Relaxed structures from a DFT study of the coincidence interface of Ir(111) with TiN(001)

They can include metastable forms and reference structures, such as a clean host or a free molecule. Learned potentials proposed many of the starting structures, and made any amorphous part.

A slab (Ir59N44Ti44), relaxed in r2SCAN with the first 22 atoms held:
147
Lattice="-2.7187 9.4178 0 -10.8748 0 0 0 0 28.2194" pbc="T T F"
N 0 0 22.219
Ti -2.101 0.428 22.219
N -4.202 0.856 22.219
Ti -6.302 1.284 22.219
N -8.403 1.712 22.219
Ti -10.504 2.14 22.219
N -1.73 2.569 22.219
Ti -3.831 2.997 22.219
N -5.932 3.425 22.219
Ti -8.033 3.853 22.219
N -10.133 4.281 22.219
Ti -1.359 4.709 22.219
N -3.46 5.137 22.219
Ti -5.561 5.565 22.219
N -7.662 5.993 22.219
Ti -9.763 6.421 22.219
N -11.863 6.849 22.219
Ti -3.089 7.277 22.219
N -5.19 7.706 22.219
Ti -7.291 8.134 22.219
N -9.392 8.562 22.219
Ti -11.493 8.99 22.219
Ir -8.857 1.087 7.438
Ir -0.715 1.085 7.417
Ir -10.226 3.435 7.417
Ir -2.069 3.435 7.439
Ir -11.585 5.793 7.393
Ir -12.948 8.145 7.394
Ir -10.206 8.143 7.447
Ir -6.121 1.082 7.468
Ir -3.435 1.087 7.506
Ir -7.472 3.437 7.45
Ir -4.788 3.445 7.509
Ir -8.834 5.789 7.454
Ir -6.135 5.801 7.498
Ir -3.423 5.792 7.469
Ir -4.793 8.147 7.498
Ir -7.483 8.153 7.488
Ir -10.23 0.28 9.581
Ir -7.493 0.312 9.625
Ir -11.58 2.64 9.594
Ir -8.857 2.665 9.586
Ir -10.224 5.025 9.569
Ir -7.495 5.017 9.645
Ir -2.047 5.013 9.598
Ir -11.591 7.368 9.571
Ir -8.85 7.376 9.65
Ir -3.409 7.369 9.627
Ir -4.778 0.305 9.681
Ir -2.05 0.312 9.653
Ir -6.139 2.655 9.666
Ir -3.412 2.665 9.663
Ir -4.768 5.015 9.687
Ir -6.13 7.37 9.69
Ir -10.209 1.862 11.697
Ir -11.537 4.203 11.744
Ir -10.223 6.584 11.716
Ir -11.571 8.936 11.706
Ir -8.881 4.241 11.761
Ir -2.018 6.571 11.828
Ir -7.506 1.911 11.856
Ir -4.797 1.895 11.877
Ir -2.057 1.89 11.873
Ir -6.176 4.246 11.869
Ir -3.375 4.253 11.853
Ir -7.474 6.604 11.898
Ir -4.747 6.587 11.868
Ir -6.127 8.946 11.883
Ir -3.396 8.931 11.857
Ir -8.833 8.972 11.878
Ir -1.945 0.433 14.049
Ir -3.613 2.901 14.044
Ir -7.882 3.572 14.033
Ir -1.531 4.995 14.026
Ir -3.097 7.438 14.045
Ir -6.302 1.113 14.051
Ir -10.385 2.08 14.126
Ir -5.845 5.619 14.051
Ir -9.819 6.484 14.125
Ir -7.47 8.098 14.058
Ir -11.469 9.001 14.154
Ti -10.133 4.279 15.84
Ti -10.843 0.021 15.922
Ti -4.184 0.839 15.902
Ti -8.405 1.688 15.917
Ti -1.682 2.567 15.878
Ti -5.898 3.413 15.883
Ti -3.491 5.139 15.87
Ti -7.709 5.994 15.903
Ti -11.861 6.88 15.911
Ti -5.201 7.71 15.893
Ti -9.421 8.545 15.934
N -3.817 2.994 16.036
N -8.04 3.841 16.043
N -12.228 4.721 16.032
N -5.569 5.557 16.042
N -2.086 0.426 16.058
N -6.29 1.267 16.067
N -3.101 7.295 16.061
N -7.301 8.131 16.066
N -10.495 2.154 16.163
N -9.773 6.414 16.159
N -11.491 8.993 16.196
N -4.195 0.856 18.028
N -1.73 2.572 18.03
N -5.927 3.424 18.02
N -10.134 4.281 18.032
N -3.462 5.135 18.015
N -7.662 5.989 18.038
N -5.193 7.703 18.026
Ti -2.097 0.434 18.094
Ti -6.289 1.288 18.104
N -8.393 1.718 18.06
Ti -10.501 2.157 18.121
Ti -3.819 3.002 18.075
Ti -8.029 3.849 18.086
Ti -1.365 4.713 18.076
Ti -5.568 5.557 18.079
Ti -9.773 6.404 18.122
N -11.874 6.843 18.054
Ti -3.099 7.273 18.097
Ti -7.289 8.126 18.102
N -9.386 8.563 18.064
Ti -11.495 8.99 18.147
N -2.725 9.417 18.06
N -2.102 0.429 20.209
Ti -4.198 0.858 20.169
N -6.299 1.286 20.212
Ti -8.397 1.723 20.184
N -10.505 2.142 20.226
Ti -1.734 2.574 20.176
N -3.83 2.998 20.202
Ti -5.926 3.424 20.168
N -8.031 3.855 20.208
Ti -10.134 4.28 20.181
N -1.361 4.706 20.205
Ti -3.464 5.137 20.169
N -5.56 5.564 20.204
Ti -7.656 5.988 20.176
N -9.762 6.42 20.226
Ti -11.87 6.837 20.182
N -3.093 7.275 20.209
Ti -5.192 7.704 20.169
N -7.289 8.133 20.212
Ti -9.384 8.565 20.183
N -11.493 8.989 20.236
Ti -2.726 9.415 20.183

A slab (Ir59N44Ti44), relaxed in r2SCAN with the first 22 atoms held:
147
Lattice="-2.7187 9.4178 0 -10.8748 0 0 0 0 28.2194" pbc="T T F"
N 0 0 22.219
Ti -2.101 0.428 22.219
N -4.202 0.856 22.219
Ti -6.302 1.284 22.219
N -8.403 1.712 22.219
Ti -10.504 2.14 22.219
N -1.73 2.569 22.219
Ti -3.831 2.997 22.219
N -5.932 3.425 22.219
Ti -8.033 3.853 22.219
N -10.133 4.281 22.219
Ti -1.359 4.709 22.219
N -3.46 5.137 22.219
Ti -5.561 5.565 22.219
N -7.662 5.993 22.219
Ti -9.763 6.421 22.219
N -11.863 6.849 22.219
Ti -3.089 7.277 22.219
N -5.19 7.706 22.219
Ti -7.291 8.134 22.219
N -9.392 8.562 22.219
Ti -11.493 8.99 22.219
Ir -8.492 0.893 7.417
Ir -5.737 0.894 7.45
Ir -0.335 0.893 7.44
Ir -9.85 3.25 7.394
Ir -11.213 5.603 7.395
Ir -8.472 5.6 7.446
Ir -12.574 7.961 7.417
Ir -9.841 7.962 7.439
Ir -3.053 0.902 7.51
Ir -7.099 3.246 7.454
Ir -1.688 3.249 7.47
Ir -4.399 3.259 7.498
Ir -5.748 5.611 7.487
Ir -3.058 5.604 7.5
Ir -7.104 7.957 7.468
Ir -4.418 7.962 7.507
Ir -9.846 0.097 9.595
Ir -7.122 0.123 9.586
Ir -11.187 2.47 9.599
Ir -8.489 2.482 9.57
Ir -5.76 2.473 9.645
Ir -9.856 4.826 9.571
Ir -7.115 4.833 9.649
Ir -1.675 4.827 9.629
Ir -11.214 7.155 9.581
Ir -8.477 7.186 9.623
Ir -4.405 0.111 9.665
Ir -1.677 0.122 9.665
Ir -3.033 2.472 9.689
Ir -4.395 4.827 9.691
Ir -5.762 7.18 9.681
Ir -3.034 7.186 9.655
Ir -9.803 1.659 11.743
Ir -8.489 4.041 11.716
Ir -9.836 6.392 11.706
Ir -11.193 8.736 11.697
Ir -7.147 1.698 11.762
Ir -11.158 4.026 11.829
Ir -4.442 1.701 11.867
Ir -1.641 1.709 11.856
Ir -3.013 4.042 11.87
Ir -5.74 4.059 11.895
Ir -12.535 6.386 11.859
Ir -7.098 6.427 11.876
Ir -4.394 6.401 11.884
Ir -8.491 8.785 11.856
Ir -5.783 8.768 11.877
Ir -3.041 8.762 11.876
Ir -1.88 0.346 14.044
Ir -6.152 1.014 14.033
Ir -10.679 2.438 14.025
Ir -12.243 4.882 14.046
Ir -4.112 3.064 14.052
Ir -8.09 3.925 14.125
Ir -5.74 5.544 14.058
Ir -2.934 7.296 14.05
Ir -7.291 7.975 14.051
Ir -11.373 8.936 14.127
Ir -9.739 6.44 14.155
Ti -8.403 1.716 15.84
Ti -10.826 0.005 15.88
Ti -4.169 0.85 15.884
Ti -1.762 2.577 15.87
Ti -5.978 3.433 15.903
Ti -10.131 4.318 15.911
Ti -3.471 5.148 15.894
Ti -7.692 5.982 15.934
Ti -11.832 6.876 15.923
Ti -5.173 7.695 15.902
Ti -9.393 8.543 15.918
N -2.087 0.432 16.036
N -6.309 1.278 16.044
N -10.498 2.157 16.032
N -3.839 2.995 16.043
N -1.372 4.732 16.061
N -5.571 5.568 16.066
N -3.075 7.282 16.058
N -7.278 8.122 16.068
N -8.043 3.85 16.158
N -9.762 6.43 16.196
N -11.484 9.009 16.164
N -10.875 0.007 18.031
N -4.197 0.86 18.02
N -8.404 1.717 18.032
N -1.733 2.57 18.015
N -5.932 3.425 18.038
N -3.463 5.139 18.026
N -5.184 7.71 18.028
Ti -2.089 0.438 18.075
Ti -6.299 1.284 18.086
Ti -10.51 2.148 18.076
Ti -3.838 2.992 18.08
Ti -8.043 3.84 18.122
N -10.144 4.279 18.054
Ti -1.37 4.708 18.097
Ti -5.559 5.562 18.102
N -7.656 5.999 18.064
Ti -9.765 6.425 18.148
N -11.87 6.852 18.06
Ti -3.086 7.288 18.095
Ti -7.278 8.142 18.104
N -9.381 8.572 18.06
Ti -11.489 9.01 18.122
Ti -0.004 0.007 20.176
N -2.1 0.431 20.202
Ti -4.196 0.858 20.168
N -6.301 1.288 20.208
Ti -8.404 1.714 20.181
N -10.506 2.14 20.205
Ti -1.735 2.57 20.169
N -3.83 2.997 20.204
Ti -5.926 3.422 20.176
N -8.032 3.853 20.225
Ti -10.14 4.271 20.182
N -1.363 4.708 20.21
Ti -3.462 5.137 20.169
N -5.559 5.566 20.212
Ti -7.654 5.998 20.183
N -9.763 6.423 20.236
Ti -11.871 6.848 20.183
N -3.09 7.28 20.209
Ti -5.187 7.709 20.169
N -7.288 8.138 20.212
Ti -9.386 8.574 20.184
N -11.494 8.993 20.226

A slab (Ir64N44Ti44), relaxed in r2SCAN with the first 22 atoms held:
152
Lattice="-2.7187 9.4178 0 -10.8748 0 0 0 0 28.2194" pbc="T T F"
N 0 0 22.219
Ti -2.101 0.428 22.219
N -4.202 0.856 22.219
Ti -6.302 1.284 22.219
N -8.403 1.712 22.219
Ti -10.504 2.14 22.219
N -1.73 2.569 22.219
Ti -3.831 2.997 22.219
N -5.932 3.425 22.219
Ti -8.033 3.853 22.219
N -10.133 4.281 22.219
Ti -1.359 4.709 22.219
N -3.46 5.137 22.219
Ti -5.561 5.565 22.219
N -7.662 5.993 22.219
Ti -9.763 6.421 22.219
N -11.863 6.849 22.219
Ti -3.089 7.277 22.219
N -5.19 7.706 22.219
Ti -7.291 8.134 22.219
N -9.392 8.562 22.219
Ti -11.493 8.99 22.219
Ir -9.562 1.608 6.907
Ir -6.869 1.598 6.896
Ir -4.157 1.589 6.87
Ir -1.41 1.586 6.877
Ir -5.51 3.949 6.868
Ir -2.781 3.936 6.87
Ir -10.914 3.961 6.908
Ir -8.221 3.955 6.9
Ir -12.276 6.308 6.894
Ir -9.575 6.317 6.913
Ir -6.87 6.306 6.877
Ir -4.149 6.29 6.866
Ir -5.513 8.646 6.866
Ir -10.929 8.669 6.915
Ir -8.23 8.662 6.888
Ir -2.762 8.656 6.886
Ir -10.913 0.813 9.042
Ir -2.781 0.81 9.007
Ir -4.154 3.165 9.026
Ir -1.405 3.171 9.017
Ir -5.524 5.519 9.039
Ir -2.768 5.522 9.004
Ir -6.889 7.876 9.048
Ir -4.136 7.872 9.002
Ir -8.209 0.82 9.124
Ir -5.528 0.814 9.06
Ir -9.556 3.176 9.116
Ir -6.878 3.169 9.073
Ir -10.912 5.532 9.109
Ir -8.231 5.522 9.09
Ir -12.271 7.877 9.081
Ir -9.586 7.882 9.117
Ir -1.423 0.019 11.185
Ir -4.142 0.055 11.195
Ir -10.942 2.384 11.224
Ir -5.5 2.398 11.242
Ir -2.774 2.38 11.179
Ir -4.136 4.745 11.18
Ir -1.427 4.736 11.21
Ir -5.504 7.108 11.184
Ir -2.788 7.083 11.198
Ir -9.585 0.028 11.271
Ir -6.855 0.027 11.348
Ir -6.86 4.735 11.272
Ir -8.221 7.086 11.296
Ir -8.191 2.383 11.375
Ir -9.554 4.742 11.375
Ir -10.934 7.102 11.362
Ir -4.116 1.581 13.401
Ir -1.412 1.593 13.414
Ir -11.001 3.914 13.445
Ir -2.773 3.944 13.405
Ir -5.456 3.952 13.432
Ir -12.381 6.277 13.437
Ir -4.166 6.296 13.402
Ir -5.536 8.641 13.398
Ir -2.847 8.651 13.42
Ir -9.628 1.562 13.47
Ir -6.831 6.311 13.454
Ir -8.205 8.655 13.488
Ir -6.807 1.562 13.755
Ir -8.234 3.917 13.79
Ir -9.622 6.294 13.791
Ir -11.026 8.655 13.763
Ti -1.755 2.686 15.745
Ti -3.459 5.135 15.705
Ti -5.158 7.585 15.73
Ti -0.088 0.14 15.787
Ti -4.107 0.705 15.773
Ti -8.455 1.742 15.823
Ti -5.867 3.369 15.84
Ti -10.171 4.289 15.844
Ti -7.622 5.984 15.85
Ti -11.923 6.89 15.842
Ti -9.35 8.548 15.826
N -6.323 1.299 15.928
N -11.468 8.975 15.927
N -8.042 3.862 15.951
N -9.74 6.416 15.951
N -2.097 0.421 16.114
N -10.543 2.199 16.125
N -3.829 3.001 16.127
N -1.375 4.743 16.144
N -5.537 5.531 16.144
N -3.085 7.264 16.13
N -7.245 8.079 16.122
N -10.873 0.012 18.03
N -4.2 0.842 18.029
Ti -6.302 1.277 18.046
N -8.404 1.712 18.005
N -5.93 3.407 18.035
N -10.133 4.296 18.038
N -7.657 5.978 18.039
N -11.862 6.866 18.035
N -9.388 8.562 18.006
Ti -11.491 8.993 18.043
Ti -2.1 0.427 18.069
Ti -10.519 2.156 18.073
N -1.737 2.579 18.061
Ti -3.817 2.976 18.054
Ti -8.034 3.849 18.065
Ti -1.38 4.734 18.075
N -3.459 5.135 18.076
Ti -5.538 5.54 18.072
Ti -9.758 6.422 18.063
Ti -3.101 7.297 18.054
N -5.181 7.693 18.063
Ti -7.274 8.118 18.072
Ti -10.872 0.003 20.171
N -2.1 0.427 20.227
Ti -4.203 0.852 20.171
N -6.302 1.278 20.193
Ti -8.401 1.71 20.155
N -10.505 2.144 20.229
Ti -1.734 2.568 20.184
N -3.831 2.994 20.23
Ti -5.935 3.411 20.167
N -8.032 3.849 20.196
Ti -10.128 4.288 20.167
N -1.359 4.712 20.235
Ti -3.46 5.136 20.189
N -5.56 5.561 20.235
Ti -7.665 5.985 20.166
N -9.762 6.425 20.196
Ti -11.858 6.862 20.167
N -3.088 7.279 20.23
Ti -5.186 7.706 20.184
N -7.289 8.13 20.229
Ti -9.393 8.563 20.154
N -11.492 8.995 20.192

A periodic cell (Ir96N44Ti44), relaxed in r2SCAN with the first 38 atoms held:
184
Lattice="-2.7187 9.4178 0 -10.8748 0 0 0.2571 1.3973 22.3014" pbc="T T T"
Ir -8.211 0.795 1.033
Ir -4.145 3.192 1.004
Ir -2.723 0.815 1.053
Ir -9.634 3.162 1.07
Ir -5.505 5.569 1.055
Ir -9.562 7.847 1.073
Ir -5.456 0.818 1.285
Ir -6.861 3.189 1.285
Ir -10.97 5.519 1.346
Ir -8.229 5.534 1.292
Ir -6.817 7.875 1.31
Ir -10.937 0.805 1.436
Ir -1.413 3.16 1.443
Ir -2.758 5.523 1.409
Ir -12.306 7.864 1.408
Ir -4.113 7.866 1.36
N -5.937 3.401 20.939
N -7.63 5.966 20.983
N -6.96 10.257 20.979
N -11.837 6.86 21.074
N -2.691 9.403 21.079
Ti -6.285 1.342 21.234
N -8.371 1.734 21.191
Ti -3.92 2.896 21.239
Ti -7.947 3.894 21.24
N -3.48 5.05 21.232
Ti -5.59 5.459 21.234
N -5.197 7.61 21.22
N -9.362 8.602 21.167
Ti -10.405 1.964 21.28
N -1.811 2.457 21.276
N -10.057 4.355 21.258
Ti -1.384 4.905 21.307
Ti -9.642 6.406 21.306
Ti -3.13 7.414 21.307
Ti -7.311 8.134 21.311
Ti -11.399 8.884 21.278
Ti -4.93 9.83 21.321
Ir -8.268 2.352 3.416
Ir -5.51 2.383 3.447
Ir -9.619 9.414 3.401
Ir -2.814 2.36 3.509
Ir -9.617 4.71 3.503
Ir -6.868 4.726 3.459
Ir -4.178 4.729 3.477
Ir -8.251 7.072 3.479
Ir -5.516 7.095 3.507
Ir -6.871 9.463 3.472
Ir -10.939 2.375 3.592
Ir -1.427 4.711 3.608
Ir -10.954 7.091 3.554
Ir -2.788 7.062 3.601
Ir -12.308 9.447 3.574
Ir -4.161 9.429 3.56
Ir -6.884 1.581 5.673
Ir -4.186 1.582 5.701
Ir -1.444 1.579 5.733
Ir -8.23 3.934 5.686
Ir -5.536 3.932 5.68
Ir -2.822 3.928 5.727
Ir -9.586 6.298 5.731
Ir -6.89 6.292 5.681
Ir -4.185 6.28 5.725
Ir -5.544 8.644 5.718
Ir -2.788 8.645 5.748
Ir -10.94 8.654 5.743
Ir -8.248 8.651 5.672
Ir -9.572 1.592 5.762
Ir -10.929 3.942 5.778
Ir -12.294 6.292 5.764
Ir -5.552 0.807 7.932
Ir -2.81 0.797 7.9
Ir -0.067 0.806 7.94
Ir -6.898 3.149 7.946
Ir -4.182 3.15 7.915
Ir -1.436 3.158 7.925
Ir -5.549 5.503 7.916
Ir -2.794 5.504 7.91
Ir -6.912 7.866 7.922
Ir -4.161 7.855 7.9
Ir -8.227 0.802 7.991
Ir -9.578 3.16 7.99
Ir -10.937 5.518 7.995
Ir -8.25 5.502 7.961
Ir -12.299 7.872 7.97
Ir -9.6 7.865 7.976
Ir -10.956 2.376 10.127
Ir -5.534 2.38 10.148
Ir -2.802 2.364 10.088
Ir -4.166 4.728 10.081
Ir -1.444 4.725 10.121
Ir -5.537 7.09 10.076
Ir -2.807 7.073 10.103
Ir -4.167 9.42 10.083
Ir -6.898 9.457 10.088
Ir -6.89 4.714 10.158
Ir -8.249 7.067 10.179
Ir -12.314 9.434 10.178
Ir -9.598 9.427 10.243
Ir -8.212 2.371 10.288
Ir -9.57 4.733 10.282
Ir -10.948 7.091 10.268
Ir -4.144 1.562 12.298
Ir -1.438 1.576 12.302
Ir -11.022 3.899 12.342
Ir -5.485 3.943 12.318
Ir -2.793 3.93 12.3
Ir -6.857 6.29 12.33
Ir -4.187 6.285 12.287
Ir -1.531 6.263 12.336
Ir -5.562 8.629 12.277
Ir -2.877 8.638 12.32
Ir -9.653 1.544 12.374
Ir -8.226 8.633 12.376
Ir -6.826 1.542 12.653
Ir -8.255 3.893 12.712
Ir -9.644 6.273 12.716
Ir -11.051 8.637 12.656
Ti -1.738 2.674 14.603
Ti -3.434 5.128 14.571
Ti -5.126 7.571 14.582
Ti -8.468 1.727 14.742
Ti -5.845 3.336 14.743
Ti -9.364 8.552 14.734
Ti -2.79 9.55 14.733
Ti -6.803 10.098 14.712
N -6.328 1.288 14.784
N -8.046 3.85 14.836
Ti -10.193 4.254 14.754
Ti -7.619 5.984 14.75
N -9.741 6.402 14.841
Ti -11.919 6.871 14.764
N -11.469 8.955 14.8
N -10.558 2.2 15.031
N -3.809 3.004 15.021
N -5.509 5.536 15.024
N -3.08 7.223 15.038
N -7.225 8.055 14.984
N -4.799 9.82 15.005
N -1.374 4.707 15.065
Ti -6.307 1.267 16.903
N -8.407 1.704 16.916
Ti -3.763 2.944 16.936
N -5.922 3.402 16.896
Ti -8.057 3.854 16.919
Ti -5.516 5.505 16.939
N -7.647 5.963 16.912
Ti -9.755 6.413 16.93
N -11.858 6.843 16.94
Ti -7.263 8.107 16.932
N -9.382 8.55 16.9
Ti -11.489 8.966 16.94
N -2.71 9.413 16.934
N -6.904 10.247 16.898
Ti -10.527 2.121 17.006
N -10.132 4.288 16.991
Ti -1.358 4.742 17.007
Ti -3.093 7.309 16.961
N -5.165 7.68 17.014
Ti -4.804 9.836 16.961
N -1.732 2.55 17.051
N -3.445 5.112 17.057
N -6.306 1.272 19.036
Ti -8.392 1.694 19.046
Ti -5.925 3.376 19.007
N -8.035 3.834 19.045
Ti -7.66 6.028 19.044
Ti -9.371 8.588 19.034
Ti -6.911 10.202 19.046
N -3.818 2.976 19.102
N -5.537 5.551 19.099
N -9.742 6.426 19.073
Ti -11.823 6.878 19.079
N -3.091 7.256 19.148
Ti -5.185 7.667 19.127
N -7.277 8.111 19.098
N -11.467 8.989 19.077
Ti -2.726 9.408 19.089
N -4.82 9.811 19.138
N -10.506 2.147 19.166
Ti -1.723 2.561 19.212
Ti -10.133 4.253 19.151
N -1.345 4.682 19.189
Ti -3.446 5.133 19.158

A periodic cell (Ir95N44Ti44), relaxed in r2SCAN with the first 38 atoms held:
183
Lattice="-2.7187 9.4178 0 -10.8748 0 0 0.2571 1.3973 22.3014" pbc="T T T"
Ir -8.211 0.795 1.033
Ir -4.145 3.192 1.004
Ir -2.723 0.815 1.053
Ir -9.634 3.162 1.07
Ir -5.505 5.569 1.055
Ir -9.562 7.847 1.073
Ir -5.456 0.818 1.285
Ir -6.861 3.189 1.285
Ir -10.97 5.519 1.346
Ir -8.229 5.534 1.292
Ir -6.817 7.875 1.31
Ir -10.937 0.805 1.436
Ir -1.413 3.16 1.443
Ir -2.758 5.523 1.409
Ir -12.306 7.864 1.408
Ir -4.113 7.866 1.36
N -5.937 3.401 20.939
N -7.63 5.966 20.983
N -6.96 10.257 20.979
N -11.837 6.86 21.074
N -2.691 9.403 21.079
Ti -6.285 1.342 21.234
N -8.371 1.734 21.191
Ti -3.92 2.896 21.239
Ti -7.947 3.894 21.24
N -3.48 5.05 21.232
Ti -5.59 5.459 21.234
N -5.197 7.61 21.22
N -9.362 8.602 21.167
Ti -10.405 1.964 21.28
N -1.811 2.457 21.276
N -10.057 4.355 21.258
Ti -1.384 4.905 21.307
Ti -9.642 6.406 21.306
Ti -3.13 7.414 21.307
Ti -7.311 8.134 21.311
Ti -11.399 8.884 21.278
Ti -4.93 9.83 21.321
Ir -8.271 2.346 3.418
Ir -5.513 2.378 3.448
Ir -9.624 9.403 3.4
Ir -2.818 2.357 3.507
Ir -9.621 4.703 3.504
Ir -6.87 4.721 3.462
Ir -4.181 4.723 3.486
Ir -8.247 7.062 3.497
Ir -5.517 7.09 3.51
Ir -6.878 9.466 3.49
Ir -10.945 2.372 3.597
Ir -1.432 4.705 3.611
Ir -10.968 7.08 3.576
Ir -2.794 7.057 3.603
Ir -12.313 9.443 3.577
Ir -4.164 9.426 3.561
Ir -6.886 1.577 5.678
Ir -4.187 1.581 5.713
Ir -1.45 1.577 5.74
Ir -8.232 3.929 5.689
Ir -5.536 3.926 5.691
Ir -2.832 3.924 5.737
Ir -9.588 6.291 5.737
Ir -6.888 6.283 5.692
Ir -4.188 6.267 5.736
Ir -8.253 8.646 5.676
Ir -5.544 8.633 5.725
Ir -10.945 8.652 5.748
Ir -9.577 1.587 5.764
Ir -10.936 3.938 5.786
Ir -12.304 6.284 5.777
Ir -2.795 8.637 5.753
Ir -5.551 0.804 7.932
Ir -2.814 0.79 7.905
Ir -0.073 0.8 7.942
Ir -1.459 3.164 7.942
Ir -4.165 7.82 7.914
Ir -6.913 7.856 7.926
Ir -8.228 0.799 7.992
Ir -6.883 3.148 7.959
Ir -9.582 3.155 7.996
Ir -4.184 3.17 7.961
Ir -10.949 5.517 8.002
Ir -8.248 5.494 7.965
Ir -5.535 5.48 7.957
Ir -2.822 5.483 7.962
Ir -12.305 7.861 7.975
Ir -9.603 7.854 7.976
Ir -10.965 2.366 10.132
Ir -5.522 2.383 10.142
Ir -2.812 2.376 10.094
Ir -1.455 4.717 10.127
Ir -5.531 7.06 10.078
Ir -2.825 7.059 10.103
Ir -6.899 9.446 10.076
Ir -4.173 9.407 10.079
Ir -6.893 4.7 10.156
Ir -8.248 7.058 10.175
Ir -12.321 9.422 10.172
Ir -9.594 9.429 10.234
Ir -8.215 2.351 10.297
Ir -9.58 4.728 10.271
Ir -10.95 7.103 10.27
Ir -5.413 3.965 12.231
Ir -4.195 6.213 12.224
Ir -4.15 1.565 12.282
Ir -1.432 1.555 12.298
Ir -11.02 3.887 12.338
Ir -2.832 3.948 12.258
Ir -6.847 6.272 12.313
Ir -1.556 6.253 12.324
Ir -5.563 8.644 12.26
Ir -2.887 8.627 12.326
Ir -9.66 1.531 12.375
Ir -8.222 8.623 12.365
Ir -6.834 1.528 12.649
Ir -8.261 3.872 12.699
Ir -9.644 6.261 12.697
Ir -11.059 8.622 12.65
Ti -1.742 2.696 14.542
Ti -5.104 7.558 14.503
Ti -8.466 1.736 14.736
Ti -5.862 3.354 14.659
Ti -3.413 5.141 14.652
Ti -7.615 5.995 14.749
Ti -11.901 6.873 14.744
Ti -9.366 8.557 14.724
Ti -2.793 9.553 14.747
Ti -6.789 10.095 14.717
N -6.328 1.292 14.771
N -8.033 3.855 14.822
Ti -10.19 4.26 14.758
N -9.738 6.407 14.829
N -11.463 8.96 14.794
N -10.559 2.204 15.025
N -3.8 3.014 14.997
N -1.365 4.707 15.048
N -5.506 5.534 14.998
N -3.089 7.235 15.02
N -7.21 8.059 14.969
N -4.797 9.824 14.993
Ti -6.301 1.283 16.884
N -8.403 1.709 16.909
Ti -3.768 2.944 16.911
N -5.918 3.402 16.88
Ti -8.043 3.852 16.91
Ti -5.518 5.517 16.926
N -7.643 5.968 16.902
Ti -9.752 6.415 16.925
N -11.856 6.846 16.929
Ti -7.258 8.111 16.923
N -9.378 8.554 16.893
Ti -11.484 8.969 16.933
N -2.708 9.417 16.927
N -6.902 10.252 16.887
Ti -10.528 2.129 16.999
N -10.128 4.29 16.982
Ti -1.355 4.741 17.004
N -3.441 5.118 17.025
Ti -3.091 7.313 16.953
N -5.163 7.681 17.017
Ti -4.802 9.838 16.957
N -1.733 2.556 17.052
N -6.304 1.274 19.027
Ti -8.388 1.696 19.042
Ti -5.917 3.385 19.004
N -8.032 3.836 19.038
Ti -7.658 6.027 19.039
Ti -9.37 8.587 19.029
Ti -6.909 10.206 19.04
N -3.818 2.979 19.095
Ti -10.132 4.257 19.144
Ti -3.445 5.13 19.144
N -5.537 5.549 19.091
N -9.741 6.428 19.069
Ti -11.821 6.879 19.074
N -3.09 7.257 19.141
Ti -5.184 7.667 19.123
N -7.275 8.113 19.092
N -11.465 8.99 19.072
Ti -2.726 9.41 19.084
N -4.819 9.813 19.133
N -10.505 2.148 19.162
Ti -1.724 2.562 19.206
N -1.343 4.685 19.183
